Relaxed point defects in Sr4Li4AsSb3 (P63/mmc)

Each is one defect in a periodic cell, named by the atoms that it adds and removes. Nearby atoms may have rearranged, and its site needn't be the most stable one. Unless it was free, the lattice is the bulk crystal's, which may come from another functional.

Sr in place of one As atom (As5Li24Sb18Sr25, charge +4, atomic moments summing to 0.2 μB), loosely relaxed in r2SCAN:
72
Lattice="9.4352 0 -8.4479 -4.7176 8.1711 -8.4479 4.7176 8.1711 8.4479" pbc="T T T"
Sr 7.036 4.237 -12.569
Sr 4.794 7.925 -12.645
Li 4.729 10.726 -11.262
Sb 2.331 9.532 -10.724
Li 2.243 6.758 -10.502
Sb 7.089 9.548 -10.527
Sb 4.703 5.471 -10.333
Li 7.165 6.746 -10.033
Sr 9.422 0.083 -8.383
Sr 7.086 3.896 -8.359
Sr 0.067 8.151 -8.36
Sr 4.599 8.33 -8.421
Sr 7.127 12.187 -8.39
Sr 2.341 11.934 -8.333
Li 9.458 5.512 -7.424
Li 4.66 5.385 -6.879
Li 9.475 13.538 -6.595
As 4.649 2.715 -6.451
Li 7.104 9.594 -6.455
As 0.062 10.831 -6.467
As 9.443 10.991 -6.452
Sb -2.339 6.79 -6.359
Sb 7.121 6.799 -6.367
Li 4.736 13.609 -6.412
Sb 7.093 14.965 -6.377
Li 0.009 5.451 -6.302
Sb 2.373 6.795 -6.258
Li -2.229 9.504 -6.248
Sb 4.732 10.896 -6.211
Sb 9.46 2.81 -5.997
Li 7.03 1.34 -5.928
Li 2.275 9.538 -5.861
Sr 9.361 5.61 -4.354
Sr -1.737 12.038 -4.368
Sr 6.392 3.95 -4.344
Sr 9.361 8.892 -4.306
Sr 2.392 4.085 -4.216
Sr 4.813 8.021 -4.162
Sr 2.397 12.405 -4.213
Sr 7.1 12.352 -4.2
Sr 4.61 16.196 -4.17
Sr -0.03 7.965 -4.063
Li 4.717 10.978 -2.404
Li -0.001 2.843 -2.274
Sb 2.373 9.518 -2.205
Sb 2.33 1.324 -2.097
Li 11.882 6.868 -2.136
Sb 11.769 9.557 -2.14
As 4.703 13.611 -2.115
Sb 7.083 9.513 -2.039
Li 0.073 10.894 -1.957
Sb 0.019 13.625 -2.019
Li 4.668 2.634 -1.881
Sb 4.727 5.402 -1.878
Li 2.269 6.708 -1.927
As -0.001 5.42 -1.767
Li 2.464 14.928 -1.826
Li 9.375 10.972 -1.725
Li 6.999 6.838 -1.323
Sr 2.363 3.903 0.026
Sr 0.084 8.373 0.049
Sr 2.483 12.216 -0.002
Sr 6.87 12.276 0
Sr 4.587 8.352 0.058
Sr 9.554 8.377 0.16
Li 4.74 5.382 1.613
Sb 7.1 6.786 1.857
Li 7.138 9.587 2.055
Sb 2.297 6.805 2.241
Li 2.308 9.662 2.26
Sb 4.703 10.919 2.279
Sr 4.785 8.107 4.208

Sr in place of one As atom (As5Li24Sb18Sr25, charge -2, atomic moments summing to 0.3 μB), relaxed in r2SCAN:
72
Lattice="9.4352 0 -8.4479 -4.7176 8.1711 -8.4479 4.7176 8.1711 8.4479" pbc="T T T"
Sr 4.734 8.19 -16.847
Sr 7.038 4.103 -12.574
Sr 4.746 8.199 -12.635
Li 4.722 10.858 -10.728
Li 2.242 6.716 -10.584
Sb 4.694 5.46 -10.487
Sb 2.321 9.457 -10.509
Sb 7.113 9.494 -10.469
Li 7.195 6.741 -10.306
Sr 2.442 12.25 -8.483
Sr 6.987 12.313 -8.5
Sr 7.001 4.036 -8.385
Sr 0.017 8.088 -8.412
Sr 4.698 8.175 -8.402
Sr 9.454 8.267 -8.379
Li 9.444 5.448 -7.259
Li 4.66 5.334 -6.467
Li 7.145 9.622 -6.466
Li 4.716 13.617 -6.478
Li 6.978 1.366 -6.442
As 4.668 2.694 -6.414
Li -2.229 9.547 -6.396
As 0.062 10.859 -6.399
As 9.428 10.96 -6.405
Li 9.437 13.531 -6.426
Sb 9.444 2.772 -6.288
Sb -2.338 6.811 -6.254
Sb 7.114 6.78 -6.336
Li 2.279 9.568 -6.286
Sb 7.092 14.985 -6.278
Li -0.001 5.45 -6.208
Sb 2.344 6.791 -6.247
Sb 4.719 10.872 -6.249
Sr 6.649 3.836 -4.277
Sr 9.435 8.674 -4.255
Sr -1.912 12.032 -4.261
Sr 9.432 5.471 -4.155
Sr 4.773 8.102 -4.187
Sr 2.361 12.27 -4.198
Sr 7.107 12.266 -4.231
Sr 4.719 16.296 -4.199
Sr 2.344 4.097 -4.118
Sr 0.013 8.167 -4.108
Li 7.094 6.816 -2.186
Li 11.768 6.824 -2.195
Li 4.715 11.022 -2.21
Sb 2.348 1.343 -2.077
Sb 2.382 9.539 -2.063
Sb 7.031 9.594 -2.06
As 4.707 13.62 -2.075
Li 2.463 14.935 -2.145
Sb 4.673 5.421 -2.021
Sb 11.813 9.59 -2.028
Sb 0.057 13.639 -2.015
Li 4.692 2.666 -1.883
Li 0.01 2.867 -1.91
Li 2.242 6.745 -1.876
As 0.01 5.452 -1.835
Li 0.046 10.905 -1.835
Li 9.392 10.929 -1.834
Sr 9.393 8.125 -0.005
Sr 4.738 8.2 0.048
Sr 2.45 12.31 0.018
Sr 6.97 12.271 0.025
Sr 2.437 4.019 0.066
Li 4.766 5.354 1.987
Li 2.289 9.63 2.032
Sb 2.319 6.789 2.125
Sb 7.064 6.82 2.19
Li 7.168 9.595 2.184
Sb 4.712 10.912 2.216
Sr 4.645 8.155 4.265

Sr in place of one Sb atom (As6Li24Sb17Sr25, charge +1, atomic moments summing to 0.6 μB), relaxed in r2SCAN:
72
Lattice="9.4352 0 -8.4479 -4.7176 8.1711 -8.4479 4.7176 8.1711 8.4479" pbc="T T T"
Sr 4.698 8.329 -12.713
Li 2.2 6.745 -10.855
Li 7.167 6.722 -10.891
Sb 4.62 5.48 -10.647
Sb 2.354 9.51 -10.46
Sb 7.073 9.484 -10.412
Li 4.721 10.982 -10.403
Sr 0.029 7.944 -8.455
Sr 2.283 4.24 -8.356
Sr 4.684 8.095 -8.422
Sr 7.025 12.374 -8.439
Sr 9.421 15.914 -8.447
Sr 6.569 4.383 -8.315
Li 6.872 1.438 -6.688
Li -2.17 9.6 -6.684
Li 7.217 9.601 -6.66
Li 2.267 9.615 -6.562
Sb 4.723 10.908 -6.373
As 4.657 2.801 -6.278
As 0.077 10.946 -6.311
As 9.428 10.931 -6.343
Sb -2.358 6.826 -6.176
Sb 2.34 6.854 -6.152
Sb 7.068 6.866 -6.152
Sb 7.044 15.003 -6.214
Li 9.451 5.429 -6.12
Li 9.386 13.515 -6.09
Li 4.716 13.623 -6.056
Li 4.696 5.446 -5.864
Li -0.009 5.461 -5.737
Sr 4.702 0.199 -4.256
Sr 9.434 8.371 -4.26
Sr 7.14 3.937 -4.243
Sr 2.503 3.976 -4.185
Sr 4.726 8.33 -4.174
Sr 0 8.445 -4.225
Sr -2.353 12.072 -4.211
Sr 7.05 12.117 -4.197
Sr 11.578 12.147 -4.225
Sr 2.394 12.096 -4.143
Li -0.037 2.855 -2.993
Li 2.254 6.725 -2.451
Li 7.22 6.745 -2.452
Li 11.679 6.72 -2.444
Li 2.487 14.884 -2.315
As -0.004 5.355 -2.189
As 9.451 5.411 -2.15
Sb 4.8 5.468 -2.222
Sb 0.01 13.528 -2.191
As 4.704 13.572 -2.079
Sb 2.316 1.385 -1.904
Li 4.757 2.703 -1.916
Sb 2.373 9.489 -1.911
Sb 7.069 9.526 -1.948
Sb 11.83 9.568 -1.923
Li 9.382 10.886 -1.887
Li 4.718 10.986 -1.93
Li 0.005 10.823 -1.651
Sr 9.415 7.945 -0.067
Sr -0.004 2.939 -0.041
Sr 7.129 4.216 0.019
Sr 0.013 7.771 -0.044
Sr 2.87 4.368 0.138
Sr 4.75 8.083 0.062
Sr 2.419 12.356 0.094
Li 2.24 9.58 1.889
Li 7.175 9.614 1.912
Sb 7.105 6.829 2.247
Sb 2.397 6.831 2.329
Sb 4.709 10.894 2.297
Li 4.806 5.355 2.573
Sr 4.755 8.163 4.284

Sr in place of one Sb atom (As6Li24Sb17Sr25, charge +3), relaxed in r2SCAN:
72
Lattice="9.4352 0 -8.4479 -4.7176 8.1711 -8.4479 4.7176 8.1711 8.4479" pbc="T T T"
Sr 4.828 8.138 -12.599
Li 2.201 6.752 -10.831
Sb 4.574 5.449 -10.591
Sb 2.388 9.511 -10.622
Sb 7.087 9.485 -10.367
Li 4.754 10.951 -10.374
Li 7.167 6.619 -10.239
Sr 7.048 12.347 -8.463
Sr 2.068 4.308 -8.422
Sr 4.598 8.092 -8.4
Sr 0.131 8.169 -8.405
Sr 2.377 12.197 -8.433
Sr 9.299 16.091 -8.441
Sr 5.987 3.981 -8.103
Li 7.227 9.534 -6.798
Li -2.297 9.631 -6.76
Sb 7.159 6.651 -6.49
Sb -2.399 6.854 -6.411
Sb 4.743 10.885 -6.385
As 0.041 10.897 -6.286
As 9.444 10.858 -6.287
Li 9.401 13.475 -6.322
Li 4.725 13.591 -6.279
Sb 2.386 6.832 -6.175
Li 2.286 9.593 -6.156
Sb 7.078 14.977 -6.206
Li 9.525 5.36 -6.088
Li 6.948 1.366 -5.957
As 4.707 2.658 -5.776
Li -0.03 5.497 -5.762
Li 4.747 5.431 -5.536
Sr 9.341 8.214 -4.273
Sr 7.064 12.139 -4.279
Sr 2.387 4.059 -4.205
Sr -0.135 8.323 -4.22
Sr 4.855 8.342 -4.21
Sr -2.272 12.088 -4.156
Sr 11.583 12.367 -4.239
Sr 7.278 4.105 -4.109
Sr 2.454 12.266 -4.12
Sr 4.576 16.228 -4.144
Li -0.096 2.804 -3.243
Li 4.762 2.704 -2.661
Li 2.316 6.8 -2.602
As 0.008 5.5 -2.52
Li 11.696 6.764 -2.397
Sb 4.848 5.528 -2.339
Li 9.373 10.887 -2.296
As 9.491 5.433 -2.168
Sb 2.404 9.535 -2.092
Li 4.723 11.017 -2.056
Sb 0.01 13.583 -2.138
As 4.666 13.635 -2.072
Li 7.241 6.776 -1.994
Sb 11.806 9.646 -2.008
Sb 7.108 9.567 -1.919
Li 0.031 10.857 -1.883
Sb 2.243 1.506 -1.82
Li 2.437 14.947 -1.79
Sr -0.176 3.425 -0.387
Sr 0.184 7.997 -0.067
Sr 3.124 4.252 0.026
Sr 9.529 8.048 0.007
Sr 4.704 8.159 0.022
Sr 2.398 12.22 0.097
Li 7.216 9.62 1.966
Sb 7.091 6.786 2.071
Sb 2.404 6.72 2.217
Li 2.265 9.553 2.222
Sb 4.703 10.866 2.289
Li 4.824 5.312 2.499
Sr 4.835 8.074 4.248

Sr in place of one Sb atom (As6Li24Sb17Sr25, charge -1, atomic moments summing to 0.5 μB), loosely relaxed in r2SCAN:
72
Lattice="9.4352 0 -8.4479 -4.7176 8.1711 -8.4479 4.7176 8.1711 8.4479" pbc="T T T"
Sr 4.727 8.469 -12.802
Li 2.246 6.758 -10.957
Li 7.175 6.748 -10.932
Li 4.739 11.175 -10.875
Sb 4.67 5.468 -10.774
Sb 2.375 9.492 -10.476
Sb 7.104 9.48 -10.357
Sr 6.743 4.19 -8.63
Sr 2.346 4.179 -8.465
Sr 0.046 7.969 -8.522
Sr 4.695 8.082 -8.507
Sr 9.429 16.248 -8.455
Sr 7.028 12.387 -8.427
Li 7.201 9.545 -6.777
Li 6.941 1.477 -6.733
Sr 9.456 4.016 -6.692
Li -2.19 9.632 -6.709
Li 2.316 9.556 -6.603
As 9.447 10.942 -6.488
As 4.573 2.723 -6.441
Sb 4.739 10.846 -6.375
As 0.14 10.88 -6.398
Li 4.707 13.615 -6.343
Li 0.007 5.445 -6.155
Sb 7.19 6.64 -6.152
Sb -2.328 6.848 -6.212
Sb 2.36 6.8 -6.234
Sb 7.068 15.023 -6.226
Li 4.676 5.331 -6.137
Li 9.437 13.551 -6.052
Sr 9.418 8.607 -4.414
Sr 4.694 0.11 -4.34
Sr 6.778 3.769 -4.29
Sr 4.749 8.238 -4.264
Sr 0.033 8.377 -4.286
Sr 6.975 12.157 -4.27
Sr 2.287 3.915 -4.237
Li 9.49 5.562 -4.17
Sr -1.977 11.929 -4.193
Sr 2.394 12.11 -4.214
Li 2.234 6.694 -2.415
Li 7.243 6.704 -2.437
Li 2.473 14.891 -2.382
Li 11.637 6.731 -2.348
Sb 4.745 5.418 -2.241
Sb 2.375 1.304 -2.067
As -0.006 5.345 -2.072
Sb 7.04 9.51 -2.087
Sb 11.742 9.522 -2.075
Li 9.357 10.898 -2.058
Sb 0.025 13.595 -2.134
As 4.715 13.572 -2.137
Li 4.741 2.634 -1.988
Sb 2.362 9.462 -1.96
Li 4.697 10.967 -1.913
Li -0.012 2.786 -1.704
As 9.435 5.509 -1.74
Li 0.027 10.826 -1.509
Sr 2.675 4.138 -0.153
Sr 7.123 4.126 -0.012
Sr -0.003 7.777 -0.039
Sr 4.746 8.024 -0.011
Sr 9.375 8.109 -0.033
Sr 2.39 12.42 0.036
Li 2.231 9.544 1.699
Li 7.1 9.572 1.914
Sb 4.683 10.856 2.009
Sb 7.053 6.797 2.205
Li 4.756 5.321 2.27
Sb 2.25 6.624 2.305
Sr 4.67 8.238 4.203
Sr 2.43 12.119 4.2

Sr in place of one Sb atom (As6Li24Sb17Sr25, charge -3, atomic moments summing to 0.6 μB), loosely relaxed in r2SCAN:
72
Lattice="9.4352 0 -8.4479 -4.7176 8.1711 -8.4479 4.7176 8.1711 8.4479" pbc="T T T"
Sr 4.715 8.04 -12.33
Li 4.743 10.991 -10.811
Li 2.26 6.681 -10.733
Li 7.221 6.721 -10.628
Sb 4.736 5.398 -10.454
Sb 2.367 9.481 -10.262
Sb 7.092 9.499 -10.281
Sr 0.072 7.744 -8.55
Sr 6.947 12.417 -8.504
Sr 7.138 4.127 -8.368
Sr 2.332 4.162 -8.346
Sr 4.745 8.109 -8.335
Li -1.825 9.708 -7.245
Li 2.265 9.614 -6.775
Li 7.233 9.646 -6.761
Li 6.625 1.436 -6.576
As 4.539 2.794 -6.352
As 0.163 11.03 -6.431
As 9.45 10.996 -6.386
Sb -2.452 6.973 -6.342
Sb 4.751 10.946 -6.326
Li 9.439 13.579 -6.338
Sr 9.499 2.011 -6.248
Sb 2.335 6.845 -6.154
Sb 7.089 6.857 -6.18
Sb 7.142 15.098 -6.222
Li 4.713 5.37 -6.147
Li 4.759 13.687 -6.016
Li 9.424 5.45 -5.875
Li -0.05 5.537 -5.809
Sr -0.183 8.562 -4.371
Sr 9.371 8.467 -4.332
Sr -2.233 12.035 -4.305
Sr 2.316 12.092 -4.29
Sr 4.808 0.265 -4.223
Sr 2.384 3.91 -4.197
Sr 6.989 3.88 -4.174
Sr 4.728 8.307 -4.247
Sr 7.155 12.153 -4.238
Sr 11.743 12.193 -4.193
Li 2.186 6.787 -2.655
Li 11.625 6.71 -2.604
Li 7.182 6.725 -2.46
Li 2.483 14.893 -2.504
As -0.018 5.428 -2.306
Sb -0.007 13.556 -2.262
Sb 11.755 9.51 -2.184
As 4.741 13.565 -2.192
Sb 4.692 5.461 -2.144
As 9.423 5.459 -2.074
Sb 2.406 1.323 -1.957
Sb 2.345 9.531 -2.039
Sb 7.065 9.534 -2.009
Li 4.717 11.005 -2.05
Li -0.01 2.794 -1.782
Li 9.439 10.876 -1.798
Li -0.007 10.867 -1.73
Li 4.722 2.71 -1.549
Sr 9.443 7.984 -0.097
Sr 7.202 4.247 0.009
Sr 2.227 4.385 -0.045
Sr 0.075 7.894 -0.044
Sr 4.681 8.123 -0.004
Sr 2.392 12.363 0.001
Li 7.139 9.592 1.908
Li 2.244 9.654 1.984
Sb 4.687 10.961 2.073
Li 4.748 5.411 2.201
Sb 7.111 6.868 2.249
Sb 2.364 6.872 2.251
Sr 4.725 8.307 4.18
Sr 4.61 7.948 8.174

Sr in place of one Sb atom (As6Li24Sb17Sr25, charge +2, atomic moments summing to 0.3 μB), relaxed in r2SCAN:
72
Lattice="9.4352 0 -8.4479 -4.7176 8.1711 -8.4479 4.7176 8.1711 8.4479" pbc="T T T"
Sr 6.877 4.217 -12.674
Sr 4.809 8.15 -12.601
Li 2.203 6.749 -10.83
Sb 4.587 5.449 -10.587
Sb 2.385 9.508 -10.596
Sb 7.088 9.483 -10.359
Li 4.752 10.953 -10.38
Li 7.173 6.613 -10.225
Sr 9.198 3.362 -8.768
Sr 7.046 12.358 -8.468
Sr 2.093 4.308 -8.42
Sr 4.606 8.074 -8.399
Sr 0.124 8.19 -8.396
Sr 2.355 12.194 -8.432
Sr 9.257 16.112 -8.44
Sr 5.972 3.935 -8.094
Li 7.242 9.526 -6.82
Li -2.319 9.698 -6.775
Sb 7.173 6.622 -6.496
Sb -2.403 6.88 -6.413
Sb 4.751 10.873 -6.382
As 0.068 10.905 -6.283
As 9.444 10.867 -6.299
Li 9.401 13.483 -6.325
Li 4.723 13.584 -6.289
Li 9.601 5.321 -6.169
Sb 2.387 6.84 -6.16
Sb 7.067 14.971 -6.191
Li 6.944 1.404 -6.102
Li 2.299 9.597 -6.143
As 4.661 2.658 -5.751
Li -0.027 5.509 -5.79
Li 4.739 5.422 -5.538
Sr 9.338 8.185 -4.281
Sr 7.073 12.139 -4.281
Sr 2.374 4.059 -4.178
Sr -0.142 8.321 -4.215
Sr 4.88 8.328 -4.207
Sr -2.276 12.081 -4.191
Sr 7.288 4.078 -4.141
Sr 2.446 12.276 -4.121
Sr 4.579 16.243 -4.144
Li -0.1 2.803 -3.217
Li 4.753 2.705 -2.64
Li 2.321 6.802 -2.607
As 0.017 5.501 -2.478
Li 11.694 6.745 -2.448
Sb 4.847 5.521 -2.329
Li 9.381 10.882 -2.325
As 9.485 5.425 -2.142
Sb 2.407 9.536 -2.109
Sb 11.794 9.607 -2.119
Li 4.726 11.022 -2.054
Sb 0.009 13.582 -2.131
As 4.666 13.634 -2.062
Li 7.238 6.765 -1.974
Sb 7.11 9.567 -1.916
Li 0.028 10.858 -1.876
Sb 2.236 1.491 -1.825
Li 2.432 14.95 -1.757
Sr 0.208 7.982 -0.059
Sr 3.073 4.269 0.04
Sr 9.55 8.047 -0.013
Sr 4.698 8.161 0.037
Sr 2.388 12.213 0.106
Li 7.211 9.623 1.982
Sb 7.103 6.791 2.063
Sb 2.438 6.777 2.256
Li 2.275 9.579 2.32
Sb 4.709 10.894 2.282
Li 4.831 5.325 2.482
Sr 4.849 8.083 4.26

Sr in place of one Sb atom (As6Li24Sb17Sr25, charge -2, atomic moments summing to 0.3 μB), relaxed in r2SCAN:
72
Lattice="9.4352 0 -8.4479 -4.7176 8.1711 -8.4479 4.7176 8.1711 8.4479" pbc="T T T"
Sr 4.764 8.505 -12.809
Li 7.16 6.746 -10.915
Li 2.268 6.767 -10.927
Li 4.737 11.181 -10.875
Sb 4.679 5.464 -10.761
Sb 2.375 9.495 -10.47
Sb 7.095 9.478 -10.315
Sr 6.777 4.161 -8.619
Sr 2.357 4.167 -8.467
Sr 0.043 7.99 -8.523
Sr 4.695 8.076 -8.506
Sr 7.032 12.384 -8.43
Sr 9.432 16.321 -8.447
Li 7.204 9.541 -6.793
Li 6.912 1.477 -6.688
Sr 9.461 3.965 -6.68
Li -2.145 9.64 -6.583
Li 2.34 9.551 -6.591
As 9.444 10.946 -6.484
As 4.555 2.717 -6.429
Sb 4.751 10.839 -6.366
As 0.194 10.89 -6.417
Li 4.702 13.606 -6.358
Li 4.683 5.328 -6.168
Li -0.001 5.435 -6.158
Sb 7.186 6.643 -6.157
Sb -2.326 6.813 -6.249
Sb 2.357 6.796 -6.238
Sb 7.063 15.02 -6.238
Li 9.44 13.557 -6.084
Sr 9.415 8.604 -4.419
Sr 4.694 0.078 -4.313
Sr 6.782 3.765 -4.283
Sr -0.021 8.406 -4.287
Sr 6.982 12.181 -4.263
Sr 2.299 3.928 -4.247
Li 9.49 5.56 -4.164
Sr 4.746 8.228 -4.248
Sr -1.985 11.908 -4.198
Sr 2.378 12.112 -4.214
Li 2.229 6.699 -2.421
Li 7.24 6.706 -2.413
Li 11.64 6.729 -2.316
Li 2.461 14.889 -2.346
Sb 4.742 5.422 -2.239
Sb 2.374 1.308 -2.108
As -0.013 5.357 -2.115
Sb 7.042 9.514 -2.088
Sb 11.737 9.522 -2.105
Li 9.367 10.905 -2.07
Sb 0.021 13.599 -2.129
As 4.722 13.585 -2.14
Li 4.74 2.637 -1.998
Sb 2.363 9.466 -1.976
Li 4.693 10.975 -1.925
Li -0.02 2.799 -1.748
As 9.432 5.516 -1.727
Li 0.028 10.83 -1.532
Sr 2.65 4.104 -0.149
Sr -0.003 7.777 -0.058
Sr 7.118 4.115 -0.016
Sr 4.732 8.026 -0.031
Sr 9.382 8.122 -0.038
Sr 2.381 12.408 0.021
Li 2.226 9.55 1.704
Li 7.099 9.56 1.943
Sb 4.685 10.846 2.006
Li 4.751 5.313 2.243
Sb 7.05 6.795 2.191
Sb 2.251 6.628 2.285
Sr 4.66 8.217 4.223
Sr 2.419 12.136 4.194

Sr in place of one Li atom (As6Li23Sb18Sr25, charge +1), loosely relaxed in r2SCAN:
72
Lattice="9.4352 0 -8.4479 -4.7176 8.1711 -8.4479 4.7176 8.1711 8.4479" pbc="T T T"
Sr 4.723 8.052 -12.666
Sr 0.023 8.203 -12.606
Li 4.734 10.966 -11.089
Sb 2.362 9.541 -10.565
Sb 7.064 9.525 -10.571
Li 2.246 6.76 -10.486
Li 7.162 6.751 -10.451
Sb 4.704 5.452 -10.438
Sr 2.903 12.202 -8.646
Sr 9.41 0.06 -8.457
Sr 7.134 4.037 -8.452
Sr 7.054 12.205 -8.462
Sr 0.002 8.168 -8.367
Sr 4.727 8.245 -8.44
Sr 9.382 8.265 -8.386
Li 4.712 5.338 -6.642
Li 9.433 13.502 -6.576
Sb -2.383 6.787 -6.381
Sb 7.098 14.983 -6.358
As 4.74 2.743 -6.346
Sb 2.376 6.791 -6.342
Sb 7.046 6.811 -6.335
Li -2.298 9.555 -6.258
Li 2.294 9.574 -6.255
As 9.414 10.912 -6.328
Li 6.979 1.412 -6.22
Sb 9.401 2.71 -6.165
Li -0.003 5.446 -6.184
Li 7.17 9.594 -6.224
Sb 4.747 10.898 -6.202
As -0.004 10.621 -6.095
Li 4.783 13.631 -6.116
Li 9.379 5.449 -6.044
Sr 2.502 4.128 -4.245
Sr 6.897 4.115 -4.248
Sr -0.003 8.087 -4.162
Sr 4.709 8.097 -4.205
Sr 9.393 8.189 -4.18
Sr -2.27 12.255 -4.214
Sr 2.334 12.277 -4.185
Sr 7.195 12.295 -4.228
Sr 11.648 12.323 -4.239
Li -0.05 2.818 -2.646
Li 4.732 11.033 -2.392
As 9.463 5.443 -2.253
As -0.05 5.435 -2.182
Sb 11.79 9.533 -2.158
Sb 2.34 1.368 -2.131
Li 11.689 6.748 -2.094
Sb 2.368 9.537 -2.112
Sb 7.073 9.549 -2.117
Li 0.004 10.88 -2.15
Sb 0.007 13.621 -2.055
As 4.715 13.627 -2.133
Li 7.179 6.777 -1.978
Li 9.428 10.903 -2.017
Li 2.468 14.933 -2.011
Sb 4.71 5.447 -1.937
Li 2.237 6.772 -1.929
Li 4.706 2.731 -1.836
Sr 1.823 4.021 -0.167
Sr 9.495 8.243 0.042
Sr 4.713 8.446 -0.007
Sr 2.435 12.232 -0.005
Sr 6.96 12.26 -0.013
Sr 4.73 5.16 1.296
Sb 2.241 6.875 2.093
Sb 7.212 6.883 2.098
Li 7.216 9.643 2.19
Li 2.23 9.639 2.255
Sb 4.721 10.907 2.278
Sr 4.73 8.085 4.221

One Li vacancy (As12Li47Sb36Sr48, charge -1), relaxed in r2SCAN:
143
Lattice="14.1528 8.1711 0 0 16.3422 0 0 0 16.8958" pbc="T T T"
Sr 9.446 8.164 0.011
Sr 2.356 12.239 0.004
Sr 7.082 12.241 0.004
Sr 11.797 12.258 0.008
Sr 0.008 16.328 0.008
Sr 4.719 16.33 0.016
Sr 9.43 16.328 0.007
Sr 14.144 16.338 0.01
Sr 11.795 20.431 0.008
Sr 2.52 4.101 0.118
Sr 6.922 4.102 0.115
Sr 4.717 8.088 0.064
Sb 0.023 2.717 2.113
Li 0.004 5.447 2.109
Li 9.433 5.447 2.115
Sb 2.306 6.847 2.111
Sb 7.123 6.845 2.114
Li 2.233 9.591 2.115
Li 7.206 9.59 2.112
Li 11.706 9.591 2.112
Sb 4.718 10.875 2.112
As 9.456 10.902 2.112
Li 0 13.484 2.114
Li 9.44 13.485 2.113
Li 4.72 13.595 2.113
Sb 2.347 14.942 2.113
Sb 7.086 14.945 2.112
Sb 11.775 14.976 2.111
Li 2.459 17.703 2.113
Li 6.98 17.704 2.111
Li 11.886 17.762 2.113
As 4.718 18.907 2.113
Sb 9.411 19.06 2.112
As 14.133 19.072 2.113
Sb 11.814 23.146 2.113
Sr 2.514 4.102 4.109
Sr 6.917 4.1 4.107
Sr 4.719 8.089 4.16
Sr 9.446 8.166 4.213
Sr 2.357 12.24 4.221
Sr 7.082 12.24 4.22
Sr 11.798 12.259 4.217
Sr 0.008 16.329 4.218
Sr 4.719 16.33 4.208
Sr 9.429 16.327 4.217
Sr 14.144 16.335 4.214
Sr 11.795 20.43 4.217
Li 0.032 2.862 6.247
Li 9.404 19.205 6.242
Li 2.245 6.731 6.301
Li 7.194 6.73 6.299
Sb 2.364 9.517 6.336
Sb 7.076 9.516 6.33
Sb 11.812 9.532 6.328
Li 9.439 10.884 6.329
Li 4.719 10.989 6.3
Sb 0.005 13.615 6.343
As 4.721 13.596 6.343
Sb 9.437 13.614 6.341
Li 2.472 14.91 6.326
Li 6.966 14.91 6.327
Li 11.894 14.92 6.328
Sb 2.363 17.698 6.33
Sb 7.077 17.698 6.33
Sb 11.78 17.702 6.328
Li 14.15 19.056 6.329
Li 11.697 23.092 6.327
Sb 4.72 5.442 6.384
As 14.142 13.623 6.356
Li 4.718 19.052 6.377
As 9.452 21.794 6.357
Sr 0.005 0.003 8.441
Sr 2.338 4.082 8.44
Sr 0.001 8.16 8.438
Sr 4.72 8.164 8.442
Sr 9.437 8.159 8.438
Sr 2.365 12.244 8.443
Sr 7.074 12.244 8.442
Sr 11.812 12.251 8.436
Sr 4.719 16.329 8.446
Sr 9.434 16.345 8.439
Sr 7.101 20.424 8.439
Sr 11.778 20.423 8.435
Sb 0 2.713 10.561
Li 4.719 5.306 10.561
Li 0 5.444 10.56
Sb 2.363 6.804 10.56
Sb 7.073 6.804 10.56
Li 2.252 9.583 10.561
Li 7.188 9.583 10.561
Li 11.686 9.589 10.561
As 0.001 10.888 10.561
Sb 4.719 10.879 10.56
As 9.435 10.888 10.56
Li -0.001 13.485 10.56
Li 9.441 13.486 10.561
Li 4.721 13.608 10.56
Sb 2.355 14.974 10.56
Sb 7.083 14.975 10.56
Sb 11.787 14.98 10.56
Li 2.468 17.76 10.561
Li 6.97 17.76 10.561
Li 11.906 17.761 10.561
As 4.717 19.05 10.56
Sb 9.436 19.054 10.56
Li 9.439 21.786 10.561
Sb 11.803 23.149 10.561
Sr 0.005 0.003 12.68
Sr 2.337 4.082 12.682
Sr 0.001 8.159 12.683
Sr 4.719 8.164 12.678
Sr 9.437 8.159 12.682
Sr 2.365 12.244 12.677
Sr 7.074 12.244 12.678
Sr 11.813 12.251 12.686
Sr 4.719 16.329 12.675
Sr 9.434 16.345 12.681
Sr 7.1 20.424 12.681
Sr 11.78 20.422 12.685
Sb 4.72 5.441 14.734
Li 4.718 19.053 14.743
Li 2.245 6.73 14.82
Li 7.193 6.73 14.819
Sb 2.364 9.517 14.783
Sb 7.076 9.516 14.79
Sb 11.813 9.532 14.791
Li 9.44 10.884 14.79
Li 4.719 10.989 14.819
Sb 0.005 13.615 14.778
As 4.721 13.596 14.777
Sb 9.437 13.614 14.778
As 14.142 13.623 14.764
Li 2.473 14.91 14.793
Li 6.966 14.911 14.793
Li 11.895 14.92 14.792
Sb 2.363 17.698 14.791
Sb 7.077 17.699 14.791
Sb 11.78 17.703 14.792
Li 14.15 19.056 14.789
As 9.452 21.794 14.763
Li 11.697 23.092 14.791
Li 0.033 2.863 14.878
Li 9.405 19.205 14.874
